Relaxed structures: Mg3Al on amorphous HfSiO4

The learned potential PET-MAD made the oxide and the electrode by melting and quenching. DFT then relaxed the atoms toward forces of 0.1 eV/Å.

A periodic stack of oxide and electrode (Al14Hf19Mg42O76Si19), relaxed in r2SCAN:
170
Lattice="10.5 0 0 0 10.5 0 0 0 27.0951" pbc="T T T"
O 6.336 2.235 0.211
O 7.032 7.309 0.213
O 1.5 9.432 0.301
Si 9.677 1.891 0.607
Hf 9.922 8.779 0.752
O 5.521 9.432 0.928
O 0.701 1.651 1.03
O 5.611 5.063 1.105
O 3.477 6.721 1.144
O 3.177 3.951 1.283
O 10.237 6.971 1.329
Si 6.708 8.401 1.334
Hf 5.577 0.886 1.484
O 8.086 9.291 1.549
O 8.573 4.92 1.615
Si 4.033 5.3 1.587
O 3.583 1.109 1.658
Hf 1.726 0.146 1.948
O 8.614 1.946 1.881
Hf 6.977 3.798 1.928
Si 9.637 5.869 2.343
O 10.337 10.004 2.435
O 5.366 2.661 2.635
O 6.539 7.712 2.807
O 2.583 9.073 2.845
Hf 3.437 2.779 2.869
O 6.57 0.488 3.214
O 0.28 5.112 3.214
Hf 8.606 0.203 3.288
O 3.939 5.064 3.275
O 8.964 6.754 3.584
O 1.864 1.424 3.675
O 6.917 4.471 3.798
Si 7.631 7.613 4.013
Si 2.597 8.497 4.337
O 8.154 9.058 4.533
O 3.769 7.383 4.626
O 1.196 7.753 4.706
O 4.001 1.764 4.816
Si 3.762 5.765 4.77
O 9.249 0.999 4.98
Hf 0.537 5.958 4.989
Mg 5.724 0.79 5.093
Si 2.611 0.951 5.086
Si 6.592 5.187 5.209
O 6.938 6.781 5.199
O 2.837 9.846 5.25
O 2.344 5.236 5.345
O 5.006 5.143 5.602
O 1.735 1.423 6.373
O 10.001 3.674 6.359
O 7.484 4.513 6.375
O 9.692 6.171 6.493
Hf 10.199 1.694 6.559
Mg 8.193 9.7 6.564
Si 8.965 4.757 7.004
Mg 5.391 9.973 7.937
Mg 2.581 1.138 8.338
Mg 9.572 6.972 8.461
O 8.891 5.049 8.58
Mg 10.387 9.847 8.759
Mg 7.934 1.31 9.065
Mg 4.573 4.255 9.247
Al 2.979 8.893 9.314
Al 7.66 8.923 9.419
Mg 5.27 7.252 9.612
Mg 0.16 2.433 9.915
Mg 7.596 4.629 9.972
Mg 2.425 6.139 10.318
Mg 1.741 0.086 11.04
Mg 5.477 9.943 11.05
Mg 0.169 7.793 11.214
Mg 5.796 2.576 11.313
Mg 2.84 3.348 11.625
Mg 8.909 10.148 11.752
Mg 7.39 7.422 11.903
Al 8.642 2.422 12.03
Mg 0.033 4.734 12.038
Al 3.206 8.389 11.986
Mg 4.776 5.782 12.308
Al 7.584 4.621 12.776
Mg 0.795 1.915 12.985
Mg 3.557 0.666 13.273
Al 1.944 6.435 13.37
Mg 6.633 0.943 13.475
Mg 0.802 9.396 13.616
Al 5.161 8.695 13.724
Mg 9.544 6.755 13.968
Mg 5.014 3.412 14.137
Al 9.27 0.855 14.506
Al 2.135 3.835 14.592
Mg 7.808 9.049 14.632
Mg 6.688 6.153 14.713
Mg 9.632 3.72 14.755
Al 3.93 5.925 15.332
Mg 2.854 8.639 15.499
Mg 1.756 1.076 15.74
Mg 4.989 0.428 15.801
Mg 0.919 6.198 16.134
Mg 7.03 2.575 16.208
Al 5.57 8.14 16.273
Mg 10.317 9.285 16.453
Al 8.366 7.259 16.685
Mg 3.868 3.159 16.876
Al 9.541 1.692 16.992
Al 1.044 3.487 17.158
Mg 5.985 5.458 17.508
Mg 8.984 4.602 17.576
Mg 7.486 9.976 17.796
Mg 3.605 10.128 18.232
O 5.699 6.44 19.184
O 6.695 9.257 19.59
Si 6.444 7.662 19.944
Mg 1.716 3.13 19.959
O 3.886 10.357 20.173
O 2.429 6.074 20.708
O 7.769 7.03 20.673
O 9.663 8.928 20.709
O 5.247 4.198 20.923
Hf 4.403 6.007 20.982
O 5.663 1.554 21.147
O 5.246 7.903 21.06
O 7.777 3.075 21.174
Si 2.889 0.394 21.345
O 1.531 10.089 21.331
Hf 5.752 10.102 21.323
O 2.518 1.985 21.444
O 10.251 6.43 21.429
Si 9.115 7.582 21.361
Si 6.176 3.038 21.529
O 1.004 4.113 21.585
Si 1.197 5.733 21.712
O 10.311 1.595 22.069
Hf 10.276 10.027 22.261
O 3.897 10.496 22.671
Hf 8.499 2.175 22.769
O 4.386 5.967 22.888
O 8.81 8.158 22.932
O 6.344 9.258 23.006
Hf 1.272 2.704 23.095
O 6.366 3.014 23.191
O 1.602 6.07 23.253
O 0.836 8.772 23.596
Si 7.439 8.477 23.857
O 9.876 3.309 24.084
O 2.64 3.643 24.082
O 2.059 0.987 24.157
Si 3.602 0.388 24.264
O 9.96 0.281 24.356
O 7.081 7.015 24.405
Hf 3.46 5.36 24.468
O 7.799 1.601 24.796
Hf 0.599 7.045 24.786
O 4.709 1.339 24.897
O 7.755 9.466 25.133
Hf 6.076 2.738 25.213
Si 8.636 0.301 25.271
O 3.302 9.645 25.293
Hf 1.158 9.811 25.292
Si 9.276 4.113 25.434
O 5.047 4.45 25.421
O 7.625 4.306 25.524
O 9.898 5.571 25.478
O 4.606 6.987 25.606
O 2.155 6.233 25.813
Hf 6.369 6.056 25.923
O 10.053 8.485 25.922
Hf 3.11 7.849 26.57
O 9.589 3.139 26.704
O 9.23 0.498 26.818

A periodic stack of oxide and electrode (Al14Hf19Mg42O76Si19), relaxed in r2SCAN:
170
Lattice="10.5 0 0 0 10.5 0 0 0 27.1832" pbc="T T T"
Hf 9.759 4.64 0.053
O 1.276 4.434 0.151
O 2.479 10.169 0.182
O 1.527 7.404 0.385
O 5.016 0.633 0.452
O 8.78 0.916 0.474
O 3.736 5.09 0.453
Hf 5.569 9.165 0.687
O 3.147 2.468 0.767
Si 2.617 4.042 0.934
O 7.402 8.706 0.912
Hf 1.065 9.243 1.182
O 9.877 3.065 1.547
Hf 8.456 7.189 1.576
Si 9.634 1.494 1.726
O 5.64 3.625 1.855
O 0.474 0.636 2.023
Hf 4.751 1.935 2.022
O 9.404 5.377 2.029
O 6.779 6.148 2.032
O 2.507 4.16 2.534
O 9.942 8.386 2.524
O 4.834 8.794 2.467
Si 6.261 4.823 2.794
O 2.409 9.597 3.056
O 6.177 0.957 3.15
O 8.776 1.573 3.154
Hf 9.41 3.997 3.551
O 7.483 4.088 3.552
Si 3.781 8.89 3.644
O 3.691 1.661 3.712
O 8.049 9.61 3.817
Si 7.613 0.662 3.885
O 5.111 5.183 3.889
Si 1.799 4.074 3.961
Si 9.537 8.946 4.04
Hf 1.566 0.735 4.064
O 0.878 2.699 4.051
O 0.65 5.208 4.09
O 3.372 7.527 4.399
O 0.018 10.112 4.523
O 4.424 9.823 4.866
O 9.433 7.669 5.006
O 2.913 4.174 5.092
Hf 5.252 1.443 5.238
Si 4.465 4.653 5.271
O 7.217 1.148 5.365
O 9.239 4.526 5.577
O 2.284 0.261 5.849
O 5.232 3.321 5.762
Hf 10.374 6.173 5.879
Si 3.241 7.093 5.983
O 1.759 6.586 6.243
O 4.362 5.941 6.27
Si 3.588 9.957 6.358
O 3.516 8.439 6.878
O 4.65 0.521 6.998
Mg 8.701 4.187 7.582
Mg 0.353 9.035 8.744
Mg 1.571 1.132 8.892
Mg 8.995 1.232 8.85
Mg 0.135 6.151 9.043
Mg 4.689 0.591 9.111
Al 0.22 3.409 9.646
Mg 5.735 5.801 9.606
Mg 6.571 2.978 9.728
Mg 8.194 8.054 9.947
Mg 3.411 3.769 10.141
Al 5.396 8.513 10.478
Mg 8.556 5.145 10.818
Mg 7.012 0.262 10.993
Mg 2.675 9.792 11.045
Al 10.116 10.403 11.062
Al 0.988 4.888 11.632
Mg 3.31 6.844 11.612
Mg 1.61 2.007 11.739
Mg 0.299 7.678 11.778
Mg 9.123 2.449 11.931
Al 4.602 1.68 11.969
Mg 6.216 6.698 12.468
Mg 6.588 3.688 12.618
Mg 8.324 8.843 12.837
Mg 4.954 9.459 13.041
Mg 3.647 4.248 13.081
Mg 8.892 5.757 13.792
Al 2.177 8.841 13.753
Mg 10.372 0.468 13.861
Mg 7.155 0.77 13.956
Al 1.502 6.133 14.001
Mg 0.582 3.503 14.079
Mg 2.834 1.246 14.332
Al 4.064 6.955 14.53
Al 5.24 2.542 14.949
Al 10.188 8.015 14.9
Mg 6.099 5.202 15.051
Mg 6.798 8.281 15.175
Mg 8.288 3.044 15.401
Mg 4.146 9.482 15.938
Mg 3.1 4.368 15.995
Al 1.335 9.992 16.042
Mg 9.028 10.2 16.312
Mg 0.083 5.321 16.387
Al 2.052 7.409 16.383
Mg 0.56 2.125 16.553
Al 8.059 6.322 16.716
Mg 6.401 0.78 16.84
Mg 3.52 1.528 17.318
Mg 4.95 6.829 17.411
Mg 5.753 3.784 17.545
Al 7.295 8.627 17.944
Mg 2.255 9.093 18.616
Mg 9.837 7.51 18.753
Mg 5.01 9.684 19.054
O 0.618 8.907 19.922
O 0.174 1.206 20.155
O 9.978 6.535 20.714
O 10.17 3.813 20.763
Si 0.192 10.239 20.81
O 7.731 4.952 20.863
O 4.807 3.054 21.004
Si 0.443 2.465 21.209
O 2.053 2.728 21.217
Si 9.287 5.119 21.23
O 9.311 9.618 21.488
Hf 6 4.479 21.733
Si 3.547 2.456 21.813
Hf 0.564 7.844 21.96
O 3.692 0.865 22.102
O 1.181 10.035 22.11
O 4.744 5.875 22.225
O 2.582 8.114 22.158
O 10.344 1.792 22.58
O 9.404 5.194 22.868
O 1.31 6.104 22.879
O 3.646 3.271 23.232
Hf 3.034 9.92 23.186
Hf 3.347 6.678 23.32
Hf 8.572 9.657 23.317
O 6.927 0.305 23.412
O 6.689 4.046 23.5
O 7.338 8.125 23.516
Si 0.275 5.123 23.726
O 0.95 3.698 23.763
O 10.137 8.265 23.773
O 4.581 8.368 23.786
Hf 0.578 1.868 24.428
Si 6.05 8.032 24.485
O 1.979 0.336 24.625
Si 6.211 0.382 24.839
O 4.605 0.579 24.799
Si 3.46 3.646 24.779
O 9.351 0.39 24.856
O 3.212 5.259 24.878
O 2.156 7.634 24.988
O 5.967 6.537 25.111
O 10.492 5.633 25.234
Hf 6.407 4.582 25.334
O 2.365 2.647 25.468
O 6.321 9.339 25.541
O 4.829 3.367 25.614
Hf 0.222 7.694 25.729
O 7.108 1.414 25.757
O 9.786 2.564 25.902
Si 8.713 1.319 26.077
Hf 3.335 1.042 26.354
O 7.901 4.314 26.505
Hf 3.083 6.645 26.605
O 10.372 9.279 26.836
O 4.476 7.901 26.911
O 9.313 6.724 27.049

A periodic stack of oxide and electrode (Al14Hf19Mg42O76Si19), relaxed in r2SCAN:
170
Lattice="10.5 0 0 0 10.5 0 0 0 26.4681" pbc="T T T"
Hf 1.411 2.473 0.299
O 5.804 9.626 0.322
O 3.735 5.524 0.396
O 10.033 2.054 0.59
Hf 10.437 6.187 0.614
O 1.469 7.488 0.789
Si 2.308 8.864 0.915
O 8.323 9.766 1.089
O 5.804 7.128 1.39
O 9.114 7.157 1.628
Si 5.341 8.68 1.558
O 3.728 8.659 1.744
O 1.386 9.926 1.778
O 2.469 2.318 1.991
Hf 4.661 5.691 2.023
O 7.809 2.787 2.055
O 0.444 4.829 2.065
O 4.987 3.509 2.271
Hf 8.373 8.628 2.72
Si 3.808 2.348 2.822
O 4.703 1.03 2.901
Si 6.552 3.406 2.856
O 6.263 9.088 2.85
O 6.716 5.045 3.101
Si 0.79 10.11 3.291
O 3.374 6.139 3.421
O 0.02 1.014 3.488
Si 0.214 4.815 3.635
O 10.188 8.937 3.663
O 7.924 0.082 3.991
Hf 8.821 1.826 4.047
O 9.133 4.583 4.002
O 6.65 2.535 4.212
Hf 5.874 0.199 4.273
O 3.507 2.92 4.304
O 0.806 6.221 4.312
O 8.218 7.069 4.303
O 2.026 9.991 4.319
O 0.948 3.595 4.415
Si 7.792 5.511 4.361
Si 2.44 6.316 4.729
O 4.569 9.339 4.835
Si 2.341 3.497 5.273
Mg 10.022 7.664 5.303
Si 3.059 9.28 5.344
O 2.607 7.714 5.479
O 7.127 4.895 5.659
O 2.693 5.037 5.689
O 8.649 2.193 5.947
O 5.73 1.036 6.114
O 2.242 2.531 6.549
Hf 6.718 3.077 6.496
O 2.979 10.076 6.754
O 4.808 3.318 6.921
Hf 3.991 1.431 7.099
Mg 9.31 2.129 7.896
Al 0.067 7.462 8.101
Mg 1.623 3.256 8.358
Mg 2.135 9.54 8.506
Mg 4.583 4.13 8.729
Al 9.383 9.791 8.818
Al 10.055 4.935 8.956
Al 7.424 4.453 9.133
Mg 6.444 9.598 9.348
Al 6.861 1.859 9.528
Mg 2.384 6.332 9.793
Mg 8.465 7.193 9.901
Mg 3.862 1.291 10.011
Al 5.679 6.443 10.008
Mg 0.672 1.117 10.084
Al 9.165 3.057 10.714
Mg 0.504 8.547 10.793
Mg 3.956 8.661 10.884
Mg 2.472 3.725 11.114
Mg 5.595 3.562 11.339
Mg 8.701 0.03 11.475
Mg 0.172 5.438 11.718
Al 6.629 8.232 11.82
Mg 5.808 0.498 11.995
Mg 7.583 5.407 12.094
Mg 2.347 0.073 12.264
Al 4.342 6.1 12.267
Mg 0.428 2.338 12.927
Mg 2.021 7.568 13.042
Mg 7.803 2.467 13.18
Mg 9.178 7.519 13.233
Mg 3.78 2.285 13.279
Mg 0.17 9.819 13.954
Mg 2.151 4.596 14.096
Mg 4.356 9.435 14.112
Mg 5.614 4.423 14.177
Al 6.27 7.155 14.188
Mg 7.55 9.779 14.218
Mg 9.602 4.531 14.407
Mg 5.835 1.419 15.021
Al 3.784 6.712 15.081
Mg 2.039 1.214 15.276
Al 0.553 6.713 15.4
Mg 9.364 1.452 15.481
Al 8.154 6.511 15.873
Mg 2.181 8.828 16.173
Mg 7.49 3.628 16.32
Mg 4.072 3.308 16.365
Mg 9.378 8.977 16.517
Al 5.603 5.745 16.735
Mg 5.985 8.534 16.652
Mg 4.14 0.4 17.251
Mg 2.534 5.737 17.494
Mg 7.206 0.85 17.59
Mg 5.957 3.716 18.883
O 1.813 5.638 19.312
O 0.545 8.22 19.701
Si 0.879 6.682 20.087
O 3.604 0.372 20.299
O 6.283 9.952 20.274
O 10.013 5.854 20.424
O 8.95 9.734 20.365
O 6.609 4.586 20.626
O 0.962 0.121 20.676
O 2.087 2.612 20.735
O 7.516 7.514 20.728
Si 10.481 9.33 20.79
Si 7.554 9.114 20.899
Si 2.27 1.025 21.002
O 4.309 8.375 21
Si 4.773 9.911 20.95
Hf 8.188 5.685 21.179
O 1.752 6.736 21.527
Hf 1.864 4.435 21.606
O 3.686 5.129 21.733
O 8.865 3.945 22.22
O 10.38 8.607 22.241
Hf 5.499 4.205 22.294
O 8.414 1.145 22.499
Hf 3.838 7.144 22.473
O 7.325 9.297 22.549
O 4.954 10.488 22.462
O 2.48 0.905 22.686
O 0.258 2.229 22.71
O 6.275 2.51 22.785
Si 9.162 2.48 22.859
O 5.657 6.265 22.857
O 0.495 5.26 23.022
O 8.301 6.361 23.155
O 2.451 8.7 23.181
Hf 6.655 0.738 23.403
O 2.351 3.466 23.428
Hf 0.912 7.337 23.404
Si 1.62 2.021 23.55
Hf 6.824 7.721 23.683
O 4.916 8.439 24.02
O 2.709 6.371 24.066
Hf 9.392 5.019 24.209
Hf 3.588 9.959 24.221
O 8.979 2.933 24.445
O 4.801 3.986 24.355
O 4.878 1.147 24.703
O 1.522 1.421 25.019
O 10.322 6.711 25.037
Hf 3.02 4.767 25.191
O 7.553 0.562 25.314
O 7.576 8.404 25.346
Si 4.939 2.652 25.365
O 1.201 4.307 25.969
O 2.74 9.502 25.954
O 3.508 2.867 26.109
O 6.3 2.867 26.193
O 8.924 4.743 26.236
Si 7.373 9.739 26.258
Hf 8.336 2.802 26.427

A periodic stack of oxide and electrode (Al14Hf19Mg42O76Si19), relaxed in r2SCAN:
170
Lattice="10.5 0 0 0 10.5 0 0 0 26.5919" pbc="T T T"
O 8.944 2.537 0.067
Hf 3.516 5.745 0.086
Si 0.019 2.42 0.329
O 6.383 3.053 0.385
O 3.483 0.035 0.498
O 0.534 0.889 0.48
O 3.617 3.73 0.48
Hf 4.7 1.988 0.566
O 9.818 7.265 0.694
Si 7.843 3.304 0.983
O 7.106 7.826 1.002
O 8.223 4.853 1.139
O 1.705 5.286 1.208
O 9.381 9.69 1.435
Hf 1.082 7.119 1.626
O 3.49 7.013 1.676
O 0.348 3.08 1.784
Si 0.231 10.441 1.756
O 1.603 9.488 1.917
O 5.767 1.245 2.078
Hf 8.353 6.547 2.135
O 3.103 1.673 2.158
Si 3.083 10.459 2.223
Hf 2.392 3.656 2.291
O 8.065 2.53 2.507
O 4.399 9.556 2.58
O 10.173 6.563 3.054
O 0.145 0.73 3.17
Si 6.732 1.806 3.212
O 3.762 4.851 3.16
Si 3.646 6.464 3.24
O 7.805 8.196 3.642
O 7.446 5.563 3.656
Hf 10.246 2.735 3.84
O 1.192 4.268 3.842
O 2.129 6.858 3.801
Hf 5.743 8.959 3.811
O 2.61 0.036 4.01
O 4.881 7.204 3.96
O 7.139 0.426 4.059
O 6.138 2.84 4.257
Hf 0.587 5.87 4.818
O 9.431 4.378 4.871
O 10.257 8.779 4.948
Si 8.716 8.267 5
Hf 0.719 0.084 5.131
Si 8.053 5.255 5.091
O 1.1 2.114 5.231
O 4.852 9.803 5.329
Si 3.542 0.232 5.406
O 9.327 1.033 5.373
Si 7.824 0.462 5.604
O 8.848 6.708 5.581
O 3.905 1.786 5.736
O 7.869 9.336 5.929
Hf 5.694 3.067 6.195
O 7.127 4.607 6.234
O 2.331 10.24 6.421
Hf 2.372 3.268 6.465
O 1.278 5.025 6.487
O 6.913 1.346 6.582
O 4.149 4.156 6.803
Mg 0.458 5.013 8.382
Mg 7.631 4.514 8.541
Mg 2.685 10.345 8.553
Mg 6.666 1.598 8.775
Mg 4.457 4.265 8.833
Mg 8.724 7.48 8.906
Al 1.76 2.485 9.014
Mg 5.584 9.214 9.405
Al 9.533 2.601 9.631
Al 6.174 6.553 9.921
Mg 3.19 7.169 10.023
Al 8.645 0.051 10.059
Mg 4.127 2.059 10.818
Al 2.128 4.457 10.818
Mg 0.533 8.966 10.854
Mg 10.428 6.236 11.018
Mg 0.912 1.249 11.328
Al 7.95 8.303 11.353
Mg 3.285 9.829 11.565
Mg 7.553 2.683 11.74
Mg 6.287 0.16 11.787
Mg 4.66 4.964 11.817
Al 10.169 3.744 12.065
Mg 7.678 5.636 12.155
Mg 5.22 7.777 12.286
Al 9.181 10.37 12.702
Mg 2.231 7.174 12.794
Mg 2.574 2.938 13.147
Mg 9.718 7.56 13.566
Al 7.152 8.966 13.886
Mg 1.499 10.114 13.999
Mg 4.435 0.656 14.107
Mg 5.567 3.454 14.093
Al 7.341 1.182 14.331
Mg 10.287 1.971 14.332
Mg 0.747 5.025 14.408
Mg 8.365 4.098 14.515
Al 4.01 8.45 14.794
Mg 3.615 5.553 14.891
Mg 6.433 6.519 14.957
Mg 9.349 9.648 15.6
Mg 1.408 7.775 15.827
Mg 2.626 2.74 16.058
Mg 9.324 6.399 16.404
Mg 6.19 9.589 16.369
Mg 5.481 1.978 16.684
Al 10.194 3.65 16.666
Al 0.599 0.945 16.835
Mg 3.198 10.217 16.913
Mg 8.364 1.638 16.985
Mg 7.017 4.478 17.13
Al 1.715 5.307 17.162
Mg 4.113 7.184 17.399
Mg 4.243 4.202 18.404
Mg 1.258 3.009 18.919
O 10.429 8.477 19.5
Mg 3.613 8.808 19.932
O 6.449 1.298 20.111
O 8.092 9.714 20.083
O 4.581 3.22 20.219
Si 9.607 9.468 20.518
Si 0.641 7.637 20.726
O 0.588 6.061 20.784
Si 5.956 2.646 20.883
O 1.713 3.36 20.854
Si 6.887 10.459 20.886
O 5.562 9.43 21.016
O 10.466 0.156 21.163
O 7.148 3.693 21.158
O 1.953 8.468 21.225
Hf 3.328 2.64 21.837
O 9.871 8.272 21.787
O 2.829 0.71 21.874
Hf 1.171 4.817 22.228
O 3.252 5.085 22.179
O 7.415 0.28 22.365
O 5.337 2.233 22.379
O 4.533 7.42 22.374
Si 5.635 8.615 22.468
Hf 1.367 10.167 22.518
O 7.105 8.013 22.571
Hf 7.326 4.242 23.042
Si 4.27 5.959 23.064
O 10.466 3.518 23.189
O 8.749 5.574 23.168
O 5.628 5.207 23.422
Hf 8.76 7.474 23.466
O 2.399 3.135 23.576
O 1.037 6.521 23.554
O 5.222 9.695 23.612
O 0.835 0.996 23.899
Hf 6.681 0.926 24.12
Si 0.935 2.596 24.103
O 7.497 2.695 24.165
O 2.386 8.891 24.155
O 3.45 6.341 24.497
Si 2.013 7.312 24.543
O 9.835 8.593 24.722
O 7.481 7.393 25.204
O 4.929 1.114 25.295
Hf 3.981 9.784 25.308
O 7.623 10.333 25.443
O 0.841 3.023 25.676
O 5.044 8.344 25.973
O 1.941 7.238 26.16
Si 6.248 7.294 26.288
Hf 8.7 8.88 26.299
O 5.497 5.9 26.521

A periodic stack of oxide and electrode (Al14Hf19Mg42O76Si19), relaxed in r2SCAN:
170
Lattice="10.5 0 0 0 10.5 0 0 0 27.5818" pbc="T T T"
Hf 3.71 6.474 0.044
O 3.987 0.462 0.09
O 5.697 2.474 0.102
Hf 8.481 5.993 0.192
O 10.248 7.556 0.155
O 7.058 4.668 0.495
O 10.171 2.647 0.632
O 4.43 8.276 0.687
O 1.496 9.751 0.668
Si 5.874 3.755 1.056
O 4.371 4.512 1.153
O 7.459 7.259 1.622
O 9.463 10.385 1.556
Hf 0.914 6.247 1.911
Hf 7.821 9.191 1.881
O 9.477 5.747 2.071
O 3.086 6.381 2.107
O 6.018 9.833 2.147
O 1.725 4.306 2.184
Si 4.708 8.862 2.228
Hf 10.025 1.717 2.319
Si 1.796 9.736 2.262
Si 3.25 4.767 2.39
O 6.157 3.449 2.606
O 3.356 9.645 2.623
O 1.033 8.363 2.803
O 8.142 1.828 2.884
O 1.233 0.628 2.95
O 5.086 7.685 3.272
Hf 7.915 6.45 3.575
O 8.715 8.394 3.583
Si 7.307 2.974 3.651
O 3.882 4.341 3.807
O 8.219 4.311 4.021
O 0.856 6.138 3.993
O 10.405 2.581 4.132
Hf 0.13 7.959 4.677
Hf 10.307 4.544 4.907
Hf 1.454 1.483 5.023
O 3.414 1.529 5.034
O 6.58 2.373 4.967
O 6.663 6.573 5.147
O 1.725 3.804 5.228
O 9.239 6.441 5.174
Si 3.16 4.554 5.275
Hf 4.835 7.375 5.253
O 4.241 9.299 5.279
O 0.694 9.982 5.259
O 3.306 6.14 5.546
Hf 4.98 2.06 6.067
O 3.978 3.776 6.443
O 1.001 7.99 6.476
Mg 7.959 6.024 6.798
O 1.142 1.089 6.949
Si 4.195 9.547 6.872
Si 0.997 9.754 6.975
O 4.983 0.424 7.289
O 4.828 8.1 7.325
Mg 8.15 2.723 7.398
O 2.685 9.682 7.503
Al 10.39 4.51 7.826
Mg 1.575 6.755 7.906
Al 6.225 4.471 8.334
Mg 3.348 4.128 8.434
Mg 0.51 1.955 8.659
Mg 4.509 6.861 8.918
Mg 5.532 1.575 9.168
Al 10.243 9.429 9.179
Al 9.757 6.655 9.462
Mg 2.582 10.199 9.553
Al 8.556 4.125 9.781
Mg 7.152 6.743 9.828
Mg 8.325 0.854 10.033
Mg 1.088 4.819 10.413
Mg 5.682 4.267 11.011
Mg 5.964 9.599 11.032
Mg 3.047 2.425 11.051
Mg 1.427 7.995 11.192
Mg 8.84 8.493 11.544
Mg 0.483 0.702 11.613
Al 8.783 5.64 12.015
Mg 8.66 2.784 12.264
Mg 5.861 6.991 12.425
Mg 3.324 10.206 12.425
Mg 5.737 1.696 12.69
Al 0.948 3.501 12.753
Al 8.249 0.165 13.121
Mg 3.477 4.968 13.194
Mg 0.718 6.358 13.605
Al 3.265 7.764 13.586
Al 0.142 9.21 13.618
Mg 6.446 4.479 13.804
Mg 3.091 2.097 14.018
Mg 5.768 9.473 14.073
Mg 8.316 7.297 14.377
Mg 9.301 4.337 14.534
Mg 0.059 1.469 14.552
Mg 7.489 2.137 15.143
Al 1.547 4.097 15.319
Mg 5.437 6.798 15.382
Mg 2.426 9.828 15.354
Mg 8.404 10.003 15.903
Mg 4.898 0.987 16.017
Mg 4.42 3.969 16.065
Al 0.189 8.227 16.116
Mg 2.594 6.634 16.185
Al 10.326 5.697 16.648
Al 2.198 1.876 16.745
Mg 7.424 4.836 16.901
Mg 9.933 2.885 17.192
Mg 8.372 7.645 17.845
Mg 0.359 10.388 18.039
Mg 2.054 4.449 18.176
Mg 4.912 6.08 18.361
O 8.743 7.934 19.878
O 0.014 9.99 20.275
O 5.313 6.188 20.422
Hf 7.306 6.492 20.519
O 8.206 4.816 20.854
Si 9.65 8.749 20.945
O 1.836 1.764 21.445
O 3.614 3.779 21.62
Hf 0.096 0.973 21.739
O 4.471 1.256 21.745
O 9.555 2.618 21.706
Hf 4.027 5.654 21.849
O 0.035 7.737 21.836
Si 3.254 2.261 22.011
Si 9.191 4.179 21.974
O 0.046 5.073 22.025
O 2.3 6.504 21.998
O 8.776 9.671 22.044
O 7.423 7.504 22.226
Si 0.767 6.446 22.515
O 6.207 9.756 22.913
Si 7.585 8.927 22.965
O 6.958 2.06 23.406
O 8.408 4.287 23.401
O 5.13 6.07 23.436
O 0.508 0.256 23.497
Hf 5.412 0.922 23.459
O 3.294 2.173 23.701
O 0.741 6.477 24.129
Si 7.489 3.305 24.301
O 3.462 4.597 24.544
O 8.037 8.904 24.533
O 6.133 4.041 24.819
Si 4.992 5.195 24.79
Si 2.798 3.168 24.922
Si 0.995 10.327 24.963
O 1.211 3.252 25.055
O 2.594 10.243 25.12
O 5.14 0.91 25.484
O 8.406 2.789 25.528
O 0.393 8.872 25.531
O 5.744 8.802 25.871
Hf 0.85 6.856 26.048
Si 7.325 8.513 25.96
O 0.197 0.76 26.097
O 4.954 5.858 26.244
O 3.441 2.718 26.335
Hf 10.168 3.091 26.309
O 7.693 6.984 26.276
O 2.79 7.708 26.267
Hf 3.951 9.442 26.41
O 9.928 5.113 26.575
Si 4.591 1.68 26.819
O 8.067 9.346 27.227
Hf 10.204 9.655 27.363
O 1.805 5.814 27.542
